Crystal record: PoGa2Se4 (I4/m)

The starting structure is a guess, made by putting other elements into another crystal's structure, with its cell estimated from like compounds, by learned potentials and a fit to DFT's volumes.

Method
Structure relaxed by r2SCAN in our DFT code. Also run on that structure: the hybrid HSE06 (VASP). Relaxed separately: PBEsol (our DFT code).

Computing times, on virtual CPUs of a shared AMD EPYC server
Method | k-points | One run
r2SCAN (our DFT code) | 6×6×6 | 64 s on 1 CPU
PBEsol (our DFT code) | 6×6×6 | 57 s on 1 CPU
r2SCAN+D3(BJ) (our DFT code) | 6×6×6 | 30 s on 1 CPU
TASK (VASP) | 6×6×6 | not given
HSE06 (VASP) | 3×3×3 | not given
DD-RSH-CAM (VASP) | 3×3×3 | not given
One run is the wall time to compute the 7-atom cell from scratch, at fixed geometry with those k-points, plus any analysis of its bands, orbitals and charges, which differs between methods. One run of DD-RSH-CAM (VASP) leaves out the run for its permittivity.

Spin-orbit coupling splits the 6p bands of Po by 2 eV or more, so the gaps, masses and densities of states of a method without it are rough.

Structure
data_PoGa2Se4
_symmetry_space_group_name_H-M 'I4/m'
_symmetry_Int_Tables_number 87
_cell_length_a 7.763
_cell_length_b 7.763
_cell_length_c 6.43
_cell_angle_alpha 90
_cell_angle_beta 90
_cell_angle_gamma 90
loop_
_atom_site_label
_atom_site_fract_x
_atom_site_fract_y
_atom_site_fract_z
Ga1 0 0.5 0.25
Se1 0.167 0.3343 0
Po1 0 0 0

Ga has 4 Se at 2.43 Å; Po has 4 Se at 2.90 Å.

Properties
Band gap (eV): r2SCAN gives 1.70, HSE06 gives 2.14, PBEsol gives 1.22
Formation energy (eV/atom): r2SCAN gives −0.553, PBEsol gives −0.441
Volume per atom (Å³): r2SCAN gives 27.67, PBEsol gives 25.87
Mean static permittivity: r2SCAN gives 14.6, PBEsol gives 16.3
Bulk modulus (GPa): PBEsol gives 22
Harmonic-mean electron mass (m_e): r2SCAN gives 0.274, PBEsol gives 0.210

In r2SCAN the gap is indirect; the valence edge is mainly Po p and Se p. The machine-learned potential PET-MAD-S 1.6+D3(BJ) has no result, as it shrinks the cell's volume by over 3%, and such a cell with this element isn't given.

Stability
At 0 K, r2SCAN finds no imaginary vibration at the zone centre.